Relaxed structures from a DFT study of AlHMe2 adsorbed on bare Ir(111)

They can include metastable forms and reference structures, such as a clean host or a free molecule. Learned potentials proposed many of the starting structures, and made any amorphous part.

A slab (AlC2H7Ir64), relaxed in r2SCAN+rVV10 with the first 32 atoms held:
74
Lattice="10.8437 0 0 -5.4218 9.3909 0 0 0 28" pbc="T T F"
Ir 0 1.565 5
Ir 2.711 1.565 5
Ir 5.422 1.565 5
Ir 8.133 1.565 5
Ir -1.355 3.913 5
Ir 1.355 3.913 5
Ir 4.066 3.913 5
Ir 6.777 3.913 5
Ir -2.711 6.261 5
Ir 0 6.261 5
Ir 2.711 6.261 5
Ir 5.422 6.261 5
Ir -4.066 8.608 5
Ir -1.355 8.608 5
Ir 1.355 8.608 5
Ir 4.066 8.608 5
Ir 1.355 0.783 7.213
Ir 4.066 0.783 7.213
Ir 6.777 0.783 7.213
Ir 9.488 0.783 7.213
Ir 0 3.13 7.213
Ir 2.711 3.13 7.213
Ir 5.422 3.13 7.213
Ir 8.133 3.13 7.213
Ir -1.355 5.478 7.213
Ir 1.355 5.478 7.213
Ir 4.066 5.478 7.213
Ir 6.777 5.478 7.213
Ir -2.711 7.826 7.213
Ir 0 7.826 7.213
Ir 2.711 7.826 7.213
Ir 5.422 7.826 7.213
Ir 0.001 0 9.369
Ir 1.364 2.342 9.394
Ir 4.068 2.335 9.39
Ir 6.784 2.345 9.394
Ir -1.346 2.354 9.397
Ir -2.7 4.706 9.397
Ir 0 4.712 9.41
Ir 2.712 4.693 9.383
Ir 5.436 4.698 9.391
Ir -4.042 7.043 9.417
Ir -1.347 7.036 9.447
Ir 1.345 7.032 9.407
Ir 4.077 7.036 9.393
Ir -2.702 9.367 9.408
Ir 0.011 9.382 9.369
Ir 2.716 9.378 9.392
Ir 2.737 6.254 11.549
Ir 0 1.557 11.557
Ir 2.717 1.576 11.572
Ir 5.427 1.558 11.558
Ir 8.136 1.554 11.565
Ir -1.352 3.88 11.556
Ir 1.372 3.89 11.555
Ir 4.072 3.904 11.56
Ir 6.772 3.888 11.555
Ir 5.398 6.247 11.566
Ir -4.108 8.631 11.603
Ir -1.32 8.64 11.608
Ir 1.359 8.619 11.554
Ir 4.067 8.606 11.558
Ir -2.719 6.21 11.7
Ir 0.051 6.242 11.695
H -2.746 5.917 13.286
Al -2.727 7.948 13.54
C 0.248 6.162 13.8
H 1.208 5.728 14.085
H -0.552 5.545 14.212
H 0.19 7.174 14.204
C -2.748 8.046 15.473
H -2.752 9.086 15.804
H -3.644 7.561 15.868
H -1.875 7.552 15.905

A slab (AlC2H7Ir64), relaxed in r2SCAN+rVV10 with the first 32 atoms held:
74
Lattice="10.8437 0 0 -5.4218 9.3909 0 0 0 28" pbc="T T F"
Ir 0 1.565 5
Ir 2.711 1.565 5
Ir 5.422 1.565 5
Ir 8.133 1.565 5
Ir -1.355 3.913 5
Ir 1.355 3.913 5
Ir 4.066 3.913 5
Ir 6.777 3.913 5
Ir -2.711 6.261 5
Ir 0 6.261 5
Ir 2.711 6.261 5
Ir 5.422 6.261 5
Ir -4.066 8.608 5
Ir -1.355 8.608 5
Ir 1.355 8.608 5
Ir 4.066 8.608 5
Ir 1.355 0.783 7.213
Ir 4.066 0.783 7.213
Ir 6.777 0.783 7.213
Ir 9.488 0.783 7.213
Ir 0 3.13 7.213
Ir 2.711 3.13 7.213
Ir 5.422 3.13 7.213
Ir 8.133 3.13 7.213
Ir -1.355 5.478 7.213
Ir 1.355 5.478 7.213
Ir 4.066 5.478 7.213
Ir 6.777 5.478 7.213
Ir -2.711 7.826 7.213
Ir 0 7.826 7.213
Ir 2.711 7.826 7.213
Ir 5.422 7.826 7.213
Ir -1.348 2.341 9.364
Ir 4.073 2.347 9.385
Ir 1.358 2.354 9.388
Ir 6.788 2.357 9.39
Ir -2.691 4.707 9.418
Ir -0.003 4.71 9.421
Ir 2.706 4.696 9.391
Ir 5.439 4.695 9.393
Ir -4.054 7.036 9.395
Ir -1.349 7.027 9.437
Ir 1.344 7.032 9.407
Ir 4.072 7.037 9.394
Ir -5.41 9.388 9.392
Ir -2.701 9.38 9.387
Ir 0.001 9.38 9.386
Ir 2.716 9.39 9.387
Ir 1.366 8.634 11.546
Ir 0 1.566 11.556
Ir 2.717 1.572 11.556
Ir 5.43 1.57 11.559
Ir 8.142 1.568 11.558
Ir -1.337 3.861 11.584
Ir 1.381 3.896 11.568
Ir 4.072 3.911 11.561
Ir 6.762 3.898 11.57
Ir 2.734 6.258 11.553
Ir 5.402 6.264 11.557
Ir -4.075 8.636 11.556
Ir 4.066 8.616 11.561
Ir -1.349 8.655 11.558
Ir -2.755 6.299 11.704
Ir 0.043 6.278 11.751
H -3.003 6.555 13.28
Al -1.51 5.234 13.59
C 0.312 6.559 13.888
H 1.14 7.267 13.945
H -0.499 7.067 14.435
H 0.65 5.68 14.453
H 7.986 4.156 15.426
C -1.923 4.723 15.414
H -1.143 4.082 15.833
H -2.04 5.586 16.074

A slab (AlC2H7Ir64), relaxed in r2SCAN+rVV10 with the first 32 atoms held:
74
Lattice="10.8437 0 0 -5.4218 9.3909 0 0 0 28" pbc="T T F"
Ir 0 1.565 5
Ir 2.711 1.565 5
Ir 5.422 1.565 5
Ir 8.133 1.565 5
Ir -1.355 3.913 5
Ir 1.355 3.913 5
Ir 4.066 3.913 5
Ir 6.777 3.913 5
Ir -2.711 6.261 5
Ir 0 6.261 5
Ir 2.711 6.261 5
Ir 5.422 6.261 5
Ir -4.066 8.608 5
Ir -1.355 8.608 5
Ir 1.355 8.608 5
Ir 4.066 8.608 5
Ir 1.355 0.783 7.213
Ir 4.066 0.783 7.213
Ir 6.777 0.783 7.213
Ir 9.488 0.783 7.213
Ir 0 3.13 7.213
Ir 2.711 3.13 7.213
Ir 5.422 3.13 7.213
Ir 8.133 3.13 7.213
Ir -1.355 5.478 7.213
Ir 1.355 5.478 7.213
Ir 4.066 5.478 7.213
Ir 6.777 5.478 7.213
Ir -2.711 7.826 7.213
Ir 0 7.826 7.213
Ir 2.711 7.826 7.213
Ir 5.422 7.826 7.213
Ir 1.361 2.347 9.39
Ir 4.072 2.341 9.385
Ir 6.784 2.346 9.391
Ir -1.348 2.353 9.391
Ir -2.694 4.706 9.402
Ir -0.003 4.715 9.413
Ir 2.711 4.693 9.382
Ir 5.433 4.692 9.385
Ir -4.043 7.034 9.409
Ir -1.348 7.04 9.439
Ir 1.341 7.031 9.413
Ir 4.073 7.034 9.393
Ir -5.407 9.38 9.392
Ir -2.706 9.374 9.385
Ir 0.012 9.375 9.377
Ir 2.711 9.378 9.39
Ir 1.37 3.884 11.55
Ir 0.001 1.558 11.561
Ir 2.717 1.565 11.557
Ir 5.425 1.563 11.558
Ir 8.137 1.554 11.563
Ir -1.354 3.872 11.556
Ir 4.069 3.904 11.556
Ir 6.767 3.884 11.555
Ir 2.733 6.256 11.551
Ir 5.397 6.252 11.556
Ir -4.081 8.626 11.564
Ir 1.37 8.622 11.559
Ir 4.067 8.606 11.562
Ir -1.347 8.678 11.588
Ir -2.765 6.213 11.699
Ir 0.054 6.227 11.758
H -3.025 5.995 13.278
Al -1.492 7.265 13.57
C 0.328 5.942 13.895
H 1.134 5.209 13.954
H -0.493 5.459 14.45
H 0.689 6.816 14.451
C -1.895 7.792 15.394
H -2.815 8.381 15.406
H -1.099 8.414 15.812
H -2.033 6.932 16.055

A slab (AlC2H7Ir64), relaxed in r2SCAN+rVV10 with the first 32 atoms held:
74
Lattice="10.8437 0 0 -5.4218 9.3909 0 0 0 28" pbc="T T F"
Ir 0 1.565 5
Ir 2.711 1.565 5
Ir 5.422 1.565 5
Ir 8.133 1.565 5
Ir -1.355 3.913 5
Ir 1.355 3.913 5
Ir 4.066 3.913 5
Ir 6.777 3.913 5
Ir -2.711 6.261 5
Ir 0 6.261 5
Ir 2.711 6.261 5
Ir 5.422 6.261 5
Ir -4.066 8.608 5
Ir -1.355 8.608 5
Ir 1.355 8.608 5
Ir 4.066 8.608 5
Ir 1.355 0.783 7.213
Ir 4.066 0.783 7.213
Ir 6.777 0.783 7.213
Ir 9.488 0.783 7.213
Ir 0 3.13 7.213
Ir 2.711 3.13 7.213
Ir 5.422 3.13 7.213
Ir 8.133 3.13 7.213
Ir -1.355 5.478 7.213
Ir 1.355 5.478 7.213
Ir 4.066 5.478 7.213
Ir 6.777 5.478 7.213
Ir -2.711 7.826 7.213
Ir 0 7.826 7.213
Ir 2.711 7.826 7.213
Ir 5.422 7.826 7.213
Ir 0.002 -0.001 9.391
Ir 2.717 0 9.395
Ir -1.345 2.349 9.386
Ir 6.78 2.343 9.385
Ir 1.361 2.355 9.394
Ir 4.064 2.353 9.392
Ir -2.694 4.691 9.388
Ir 0.015 4.7 9.437
Ir 2.697 4.696 9.417
Ir 5.415 4.69 9.39
Ir -4.059 7.036 9.389
Ir -1.337 7.032 9.408
Ir 1.35 7.021 9.423
Ir 4.076 7.039 9.364
Ir 0.009 9.377 9.391
Ir 2.71 9.379 9.388
Ir -2.74 6.25 11.549
Ir -0.011 1.542 11.554
Ir 2.719 1.542 11.558
Ir 5.425 1.564 11.561
Ir 8.131 1.558 11.561
Ir -1.397 3.891 11.558
Ir 4.093 3.902 11.572
Ir 6.774 3.907 11.556
Ir 2.752 6.293 11.586
Ir 5.418 6.261 11.556
Ir -4.072 8.602 11.561
Ir -1.361 8.627 11.552
Ir 1.358 8.631 11.565
Ir 4.069 8.601 11.556
Ir 1.348 3.855 11.702
Ir -0.037 6.285 11.754
H 1.255 3.514 13.279
Al 1.639 5.466 13.591
C -0.422 6.389 13.886
H -1.451 6.746 13.95
H -0.447 5.436 14.439
H 0.17 7.127 14.444
H 3.243 4.858 15.438
C 2.281 5.376 15.418
H 2.434 6.376 15.832
H 1.592 4.842 16.078

A slab (AlC2H7Ir64), relaxed in r2SCAN+rVV10 with the first 32 atoms held:
74
Lattice="10.8437 0 0 -5.4218 9.3909 0 0 0 28" pbc="T T F"
Ir 0 1.565 5
Ir 2.711 1.565 5
Ir 5.422 1.565 5
Ir 8.133 1.565 5
Ir -1.355 3.913 5
Ir 1.355 3.913 5
Ir 4.066 3.913 5
Ir 6.777 3.913 5
Ir -2.711 6.261 5
Ir 0 6.261 5
Ir 2.711 6.261 5
Ir 5.422 6.261 5
Ir -4.066 8.608 5
Ir -1.355 8.608 5
Ir 1.355 8.608 5
Ir 4.066 8.608 5
Ir 1.355 0.783 7.213
Ir 4.066 0.783 7.213
Ir 6.777 0.783 7.213
Ir 9.488 0.783 7.213
Ir 0 3.13 7.213
Ir 2.711 3.13 7.213
Ir 5.422 3.13 7.213
Ir 8.133 3.13 7.213
Ir -1.355 5.478 7.213
Ir 1.355 5.478 7.213
Ir 4.066 5.478 7.213
Ir 6.777 5.478 7.213
Ir -2.711 7.826 7.213
Ir 0 7.826 7.213
Ir 2.711 7.826 7.213
Ir 5.422 7.826 7.213
Ir -1.349 2.344 9.388
Ir 1.361 2.345 9.389
Ir 4.072 2.346 9.391
Ir 6.782 2.345 9.392
Ir -2.703 4.693 9.391
Ir 0.005 4.7 9.411
Ir 2.713 4.694 9.391
Ir 5.427 4.691 9.391
Ir -4.06 7.039 9.391
Ir -1.343 7.037 9.41
Ir 1.357 7.038 9.409
Ir 4.072 7.04 9.387
Ir -5.415 9.387 9.389
Ir -2.705 9.387 9.389
Ir 0.006 9.385 9.391
Ir 2.718 9.387 9.387
Ir 0.004 1.562 11.564
Ir 2.715 1.562 11.563
Ir 5.427 1.564 11.565
Ir 8.138 1.562 11.563
Ir -1.361 3.897 11.558
Ir 1.372 3.894 11.56
Ir 4.072 3.91 11.566
Ir 6.782 3.909 11.564
Ir -2.726 6.253 11.56
Ir 0 6.253 11.624
Ir 2.74 6.255 11.56
Ir 5.425 6.259 11.563
Ir -4.063 8.606 11.564
Ir -1.357 8.625 11.56
Ir 1.364 8.624 11.558
Ir 4.072 8.606 11.563
H 0.686 6.429 13.478
H -1 6.851 14.121
C -0.097 6.254 14.274
H -0.337 5.2 14.392
H 1.406 9.348 14.601
H 2.88 8.432 14.793
C 1.947 8.702 15.302
Al 0.945 7.1 15.731
H 2.216 9.298 16.177
H 0.894 6.42 17.162

A slab (AlC2H7Ir64), relaxed in r2SCAN+rVV10 with the first 32 atoms held:
74
Lattice="10.8437 0 0 -5.4218 9.3909 0 0 0 28" pbc="T T F"
Ir 0 1.565 5
Ir 2.711 1.565 5
Ir 5.422 1.565 5
Ir 8.133 1.565 5
Ir -1.355 3.913 5
Ir 1.355 3.913 5
Ir 4.066 3.913 5
Ir 6.777 3.913 5
Ir -2.711 6.261 5
Ir 0 6.261 5
Ir 2.711 6.261 5
Ir 5.422 6.261 5
Ir -4.066 8.608 5
Ir -1.355 8.608 5
Ir 1.355 8.608 5
Ir 4.066 8.608 5
Ir 1.355 0.783 7.213
Ir 4.066 0.783 7.213
Ir 6.777 0.783 7.213
Ir 9.488 0.783 7.213
Ir 0 3.13 7.213
Ir 2.711 3.13 7.213
Ir 5.422 3.13 7.213
Ir 8.133 3.13 7.213
Ir -1.355 5.478 7.213
Ir 1.355 5.478 7.213
Ir 4.066 5.478 7.213
Ir 6.777 5.478 7.213
Ir -2.711 7.826 7.213
Ir 0 7.826 7.213
Ir 2.711 7.826 7.213
Ir 5.422 7.826 7.213
Ir 0.01 0.003 9.393
Ir 8.141 0.002 9.393
Ir 4.075 2.344 9.385
Ir 6.798 2.349 9.385
Ir -1.35 2.362 9.405
Ir 1.356 2.352 9.388
Ir -2.698 4.695 9.426
Ir -0.008 4.702 9.432
Ir 2.708 4.691 9.392
Ir 5.437 4.697 9.386
Ir -4.054 7.031 9.387
Ir -1.335 7.018 9.412
Ir 1.349 7.03 9.408
Ir 4.078 7.036 9.395
Ir -2.7 9.381 9.388
Ir 0.007 9.381 9.39
Ir 0.02 1.538 11.56
Ir 8.134 1.539 11.562
Ir 2.721 1.561 11.557
Ir 5.425 1.56 11.56
Ir 1.396 3.9 11.558
Ir 4.072 3.904 11.558
Ir 6.723 3.875 11.602
Ir -2.716 6.319 11.601
Ir 2.741 6.254 11.557
Ir 5.416 6.269 11.565
Ir -4.059 8.609 11.559
Ir -1.354 8.625 11.56
Ir 1.366 8.627 11.552
Ir 4.072 8.607 11.562
Ir -1.309 3.873 11.691
Ir 0.038 6.287 11.682
H -1.057 3.696 13.271
Al 8.024 4.745 13.515
C 0.23 6.426 13.788
H 1.125 6.987 14.062
H 0.305 5.421 14.209
H -0.644 6.941 14.19
C 7.949 4.787 15.45
H 6.978 5.154 15.788
H 8.096 3.785 15.86
H -2.121 5.439 15.861

The free adsorbate (AlC2H7), relaxed in r2SCAN+rVV10:
10
AlC2H7
Al 0.017 -0.295 0.64
H 0.045 -0.943 2.093
C 1.072 1.31 0.31
H 0.921 2.061 1.091
H 0.865 1.78 -0.653
H 2.141 1.072 0.33
C -1.078 -1.122 -0.745
H -0.78 -0.84 -1.757
H -1.081 -2.212 -0.681
H -2.122 -0.81 -0.627

A slab (AlC2H7Ir64), relaxed in rev-vdW-DF2 with the first 32 atoms held:
74
Lattice="10.9141 0 0 -5.4571 9.4519 0 0 0 28.182" pbc="T T F"
Ir 0 1.575 5.033
Ir 2.729 1.575 5.033
Ir 5.457 1.575 5.033
Ir 8.186 1.575 5.033
Ir -1.364 3.938 5.033
Ir 1.364 3.938 5.033
Ir 4.092 3.938 5.033
Ir 6.821 3.938 5.033
Ir -2.729 6.302 5.033
Ir 0 6.302 5.033
Ir 2.729 6.302 5.033
Ir 5.457 6.302 5.033
Ir -4.092 8.664 5.033
Ir -1.364 8.664 5.033
Ir 1.364 8.664 5.033
Ir 4.092 8.664 5.033
Ir 1.364 0.788 7.26
Ir 4.092 0.788 7.26
Ir 6.821 0.788 7.26
Ir 9.55 0.788 7.26
Ir 0 3.15 7.26
Ir 2.729 3.15 7.26
Ir 5.457 3.15 7.26
Ir 8.186 3.15 7.26
Ir -1.364 5.514 7.26
Ir 1.364 5.514 7.26
Ir 4.092 5.514 7.26
Ir 6.821 5.514 7.26
Ir -2.729 7.877 7.26
Ir 0 7.877 7.26
Ir 2.729 7.877 7.26
Ir 5.457 7.877 7.26
Ir -1.359 2.36 9.448
Ir 6.826 2.357 9.446
Ir -2.718 4.724 9.443
Ir 5.457 4.724 9.447
Ir -0.002 9.439 9.438
Ir 2.734 9.435 9.447
Ir 1.369 2.368 9.451
Ir 4.096 2.364 9.453
Ir 0.014 4.745 9.478
Ir 2.724 4.738 9.461
Ir -4.09 7.082 9.453
Ir -1.337 7.078 9.479
Ir 1.365 7.084 9.5
Ir 4.08 7.079 9.469
Ir -2.718 9.441 9.452
Ir 5.455 9.44 9.451
Ir 0.003 1.566 11.637
Ir 2.727 1.567 11.637
Ir 5.462 1.577 11.631
Ir 8.19 1.574 11.636
Ir -1.374 3.912 11.622
Ir 1.371 3.898 11.632
Ir 4.11 3.907 11.635
Ir 6.828 3.929 11.632
Ir -2.744 6.294 11.626
Ir 5.489 6.295 11.633
Ir -4.093 8.664 11.638
Ir -1.378 8.684 11.638
Ir 4.108 8.678 11.638
Ir 1.355 8.736 11.659
Ir -0.043 6.269 11.834
Ir 2.795 6.253 11.765
H 3.042 6.005 13.358
Al 1.529 7.329 13.651
H -1.145 5.231 14.027
C -0.335 5.974 13.973
H 0.494 5.493 14.531
H -0.704 6.856 14.525
C 1.909 7.823 15.499
H 2.83 8.425 15.526
H 1.094 8.432 15.92
H 2.051 6.944 16.146

A slab (AlC2H7Ir64), relaxed in vdW-DF2 with the first 32 atoms held:
74
Lattice="11.2731 0 0 -5.6365 9.7628 0 0 0 29.1088" pbc="T T F"
Ir 0 1.627 5.198
Ir 2.818 1.627 5.198
Ir 5.637 1.627 5.198
Ir 8.455 1.627 5.198
Ir -1.409 4.068 5.198
Ir 1.409 4.068 5.198
Ir 4.227 4.068 5.198
Ir 7.045 4.068 5.198
Ir -2.818 6.509 5.198
Ir 0 6.509 5.198
Ir 2.818 6.509 5.198
Ir 5.637 6.509 5.198
Ir -4.227 8.949 5.198
Ir -1.409 8.949 5.198
Ir 1.409 8.949 5.198
Ir 4.227 8.949 5.198
Ir 1.409 0.814 7.499
Ir 4.227 0.814 7.499
Ir 7.045 0.814 7.499
Ir 9.864 0.814 7.499
Ir 0 3.254 7.499
Ir 2.818 3.254 7.499
Ir 5.637 3.254 7.499
Ir 8.455 3.254 7.499
Ir -1.409 5.695 7.499
Ir 1.409 5.695 7.499
Ir 4.227 5.695 7.499
Ir 7.045 5.695 7.499
Ir -2.818 8.136 7.499
Ir 0 8.136 7.499
Ir 2.818 8.136 7.499
Ir 5.637 8.136 7.499
Ir -0.002 9.758 9.744
Ir 1.417 2.446 9.757
Ir 4.231 2.445 9.766
Ir 7.048 2.435 9.756
Ir 9.865 2.434 9.757
Ir -2.815 4.879 9.754
Ir 0.012 4.889 9.762
Ir 2.819 4.897 9.774
Ir 5.633 4.883 9.756
Ir -1.395 7.32 9.76
Ir 1.428 7.327 9.795
Ir 4.212 7.312 9.78
Ir 7.04 7.317 9.759
Ir 2.818 9.75 9.76
Ir -2.813 9.76 9.756
Ir 5.63 9.752 9.761
Ir 0.008 1.624 12.018
Ir 2.82 1.621 12.02
Ir 5.65 1.614 12.018
Ir 8.455 1.634 12.018
Ir 1.402 4.046 12.015
Ir 4.244 4.043 12.017
Ir -1.408 4.057 12.018
Ir 7.052 4.064 12.017
Ir -2.817 6.505 12.015
Ir -0.032 6.491 12.019
Ir 5.666 6.501 12.017
Ir -4.218 8.948 12.017
Ir -1.408 8.952 12.016
Ir 4.253 8.966 12.012
Ir 1.404 8.971 12.086
Ir 2.84 6.481 12.202
H 2.966 6.235 13.817
Al 2.029 7.906 14.426
H -0.147 6.484 14.94
H 4.376 9.039 14.923
C 0.511 7.173 15.478
C 3.449 8.831 15.466
H 8.704 0.025 15.837
H -0.111 7.997 15.844
H 3.706 8.214 16.336
H 0.906 6.641 16.352

A slab (AlC2H7Ir64), relaxed in rev-vdW-DF2 with the first 32 atoms held:
74
Lattice="10.9141 0 0 -5.4571 9.4519 0 0 0 28.182" pbc="T T F"
Ir 0 1.575 5.033
Ir 2.729 1.575 5.033
Ir 5.457 1.575 5.033
Ir 8.186 1.575 5.033
Ir -1.364 3.938 5.033
Ir 1.364 3.938 5.033
Ir 4.092 3.938 5.033
Ir 6.821 3.938 5.033
Ir -2.729 6.302 5.033
Ir 0 6.302 5.033
Ir 2.729 6.302 5.033
Ir 5.457 6.302 5.033
Ir -4.092 8.664 5.033
Ir -1.364 8.664 5.033
Ir 1.364 8.664 5.033
Ir 4.092 8.664 5.033
Ir 1.364 0.788 7.26
Ir 4.092 0.788 7.26
Ir 6.821 0.788 7.26
Ir 9.55 0.788 7.26
Ir 0 3.15 7.26
Ir 2.729 3.15 7.26
Ir 5.457 3.15 7.26
Ir 8.186 3.15 7.26
Ir -1.364 5.514 7.26
Ir 1.364 5.514 7.26
Ir 4.092 5.514 7.26
Ir 6.821 5.514 7.26
Ir -2.729 7.877 7.26
Ir 0 7.877 7.26
Ir 2.729 7.877 7.26
Ir 5.457 7.877 7.26
Ir 1.365 2.368 9.449
Ir 4.1 2.36 9.446
Ir 6.84 2.364 9.447
Ir 5.47 4.728 9.447
Ir -4.081 7.078 9.449
Ir -2.719 9.443 9.449
Ir 0.006 9.443 9.45
Ir 0.009 0.003 9.453
Ir 8.193 0.002 9.453
Ir -1.359 2.378 9.467
Ir -2.717 4.726 9.486
Ir -0.009 4.734 9.495
Ir 2.725 4.723 9.452
Ir -1.345 7.066 9.474
Ir 1.357 7.076 9.469
Ir 4.102 7.083 9.454
Ir 0.019 1.548 11.636
Ir 2.737 1.571 11.633
Ir 5.459 1.57 11.636
Ir 8.185 1.55 11.638
Ir 1.404 3.925 11.634
Ir 4.097 3.931 11.633
Ir 2.757 6.295 11.632
Ir 5.449 6.31 11.64
Ir -4.087 8.665 11.636
Ir -1.363 8.681 11.636
Ir 1.374 8.683 11.627
Ir 4.098 8.664 11.638
Ir 6.765 3.901 11.674
Ir -2.735 6.36 11.677
Ir -1.319 3.899 11.76
Ir 0.037 6.329 11.757
H -1.065 3.715 13.354
Al 8.067 4.769 13.602
C 0.221 6.464 13.876
H 1.088 7.079 14.151
H 0.356 5.455 14.288
H -0.687 6.929 14.285
C 7.985 4.789 15.549
H 7.839 3.767 15.93
H 7.142 5.408 15.89
H -2.002 5.192 15.981

A slab (AlC2H7Ir64), relaxed in vdW-DF2 with the first 32 atoms held:
74
Lattice="11.2731 0 0 -5.6365 9.7628 0 0 0 29.1088" pbc="T T F"
Ir 0 1.627 5.198
Ir 2.818 1.627 5.198
Ir 5.637 1.627 5.198
Ir 8.455 1.627 5.198
Ir -1.409 4.068 5.198
Ir 1.409 4.068 5.198
Ir 4.227 4.068 5.198
Ir 7.045 4.068 5.198
Ir -2.818 6.509 5.198
Ir 0 6.509 5.198
Ir 2.818 6.509 5.198
Ir 5.637 6.509 5.198
Ir -4.227 8.949 5.198
Ir -1.409 8.949 5.198
Ir 1.409 8.949 5.198
Ir 4.227 8.949 5.198
Ir 1.409 0.814 7.499
Ir 4.227 0.814 7.499
Ir 7.045 0.814 7.499
Ir 9.864 0.814 7.499
Ir 0 3.254 7.499
Ir 2.818 3.254 7.499
Ir 5.637 3.254 7.499
Ir 8.455 3.254 7.499
Ir -1.409 5.695 7.499
Ir 1.409 5.695 7.499
Ir 4.227 5.695 7.499
Ir 7.045 5.695 7.499
Ir -2.818 8.136 7.499
Ir 0 8.136 7.499
Ir 2.818 8.136 7.499
Ir 5.637 8.136 7.499
Ir 4.232 2.439 9.749
Ir 7.065 2.446 9.749
Ir 5.65 4.886 9.749
Ir 0.007 0.006 9.758
Ir 8.459 0.004 9.757
Ir 1.404 2.45 9.754
Ir -1.407 2.466 9.778
Ir -2.807 4.885 9.8
Ir -0.018 4.894 9.812
Ir 2.808 4.88 9.758
Ir -4.216 7.308 9.753
Ir -1.388 7.293 9.783
Ir 1.395 7.306 9.777
Ir 4.233 7.317 9.758
Ir -2.81 9.752 9.753
Ir 0.003 9.753 9.755
Ir 0.018 1.595 12.015
Ir 2.825 1.624 12.012
Ir 5.637 1.624 12.015
Ir 8.451 1.596 12.016
Ir 1.452 4.056 12.014
Ir 4.233 4.059 12.013
Ir 2.849 6.503 12.008
Ir 5.622 6.521 12.017
Ir -4.223 8.949 12.015
Ir -1.412 8.967 12.015
Ir 1.419 8.973 12.003
Ir 4.23 8.95 12.016
Ir 6.97 4.024 12.075
Ir -2.83 6.584 12.076
Ir -1.355 4.018 12.178
Ir 0.047 6.548 12.198
H -1.167 3.87 13.796
Al 8.32 4.924 13.995
C 0.214 6.666 14.364
H 1.091 7.251 14.636
H 0.313 5.656 14.761
H -0.679 7.149 14.76
C 8.215 4.99 15.954
H 7.374 5.611 16.273
H 8.073 3.985 16.36
H -2.141 5.406 16.38

A slab (Ir64), relaxed in rev-vdW-DF2 with the first 32 atoms held:
64
Lattice="10.9141 0 0 -5.4571 9.4519 0 0 0 28.182" pbc="T T F"
Ir 0 1.575 5.033
Ir 2.729 1.575 5.033
Ir 5.457 1.575 5.033
Ir 8.186 1.575 5.033
Ir -1.364 3.938 5.033
Ir 1.364 3.938 5.033
Ir 4.092 3.938 5.033
Ir 6.821 3.938 5.033
Ir -2.729 6.302 5.033
Ir 0 6.302 5.033
Ir 2.729 6.302 5.033
Ir 5.457 6.302 5.033
Ir -4.092 8.664 5.033
Ir -1.364 8.664 5.033
Ir 1.364 8.664 5.033
Ir 4.092 8.664 5.033
Ir 1.364 0.788 7.26
Ir 4.092 0.788 7.26
Ir 6.821 0.788 7.26
Ir 9.55 0.788 7.26
Ir 0 3.15 7.26
Ir 2.729 3.15 7.26
Ir 5.457 3.15 7.26
Ir 8.186 3.15 7.26
Ir -1.364 5.514 7.26
Ir 1.364 5.514 7.26
Ir 4.092 5.514 7.26
Ir 6.821 5.514 7.26
Ir -2.729 7.877 7.26
Ir 0 7.877 7.26
Ir 2.729 7.877 7.26
Ir 5.457 7.877 7.26
Ir -1.36 2.36 9.454
Ir 1.369 2.36 9.454
Ir 4.097 2.36 9.454
Ir 6.826 2.36 9.454
Ir -2.724 4.723 9.454
Ir 0.004 4.723 9.455
Ir 2.733 4.723 9.454
Ir 5.461 4.723 9.454
Ir -4.089 7.086 9.454
Ir -1.36 7.086 9.454
Ir 1.368 7.086 9.454
Ir 4.097 7.086 9.454
Ir -5.453 9.449 9.454
Ir -2.724 9.449 9.454
Ir 0.004 9.449 9.454
Ir 2.733 9.449 9.454
Ir 0.003 1.573 11.64
Ir 2.731 1.573 11.64
Ir 5.46 1.573 11.64
Ir 8.189 1.573 11.64
Ir -1.362 3.936 11.64
Ir 1.367 3.936 11.64
Ir 4.095 3.936 11.64
Ir 6.824 3.936 11.64
Ir -2.726 6.299 11.64
Ir 0.002 6.299 11.642
Ir 2.732 6.298 11.64
Ir 5.46 6.299 11.64
Ir -4.09 8.662 11.64
Ir -1.361 8.662 11.64
Ir 1.367 8.662 11.64
Ir 4.096 8.662 11.64
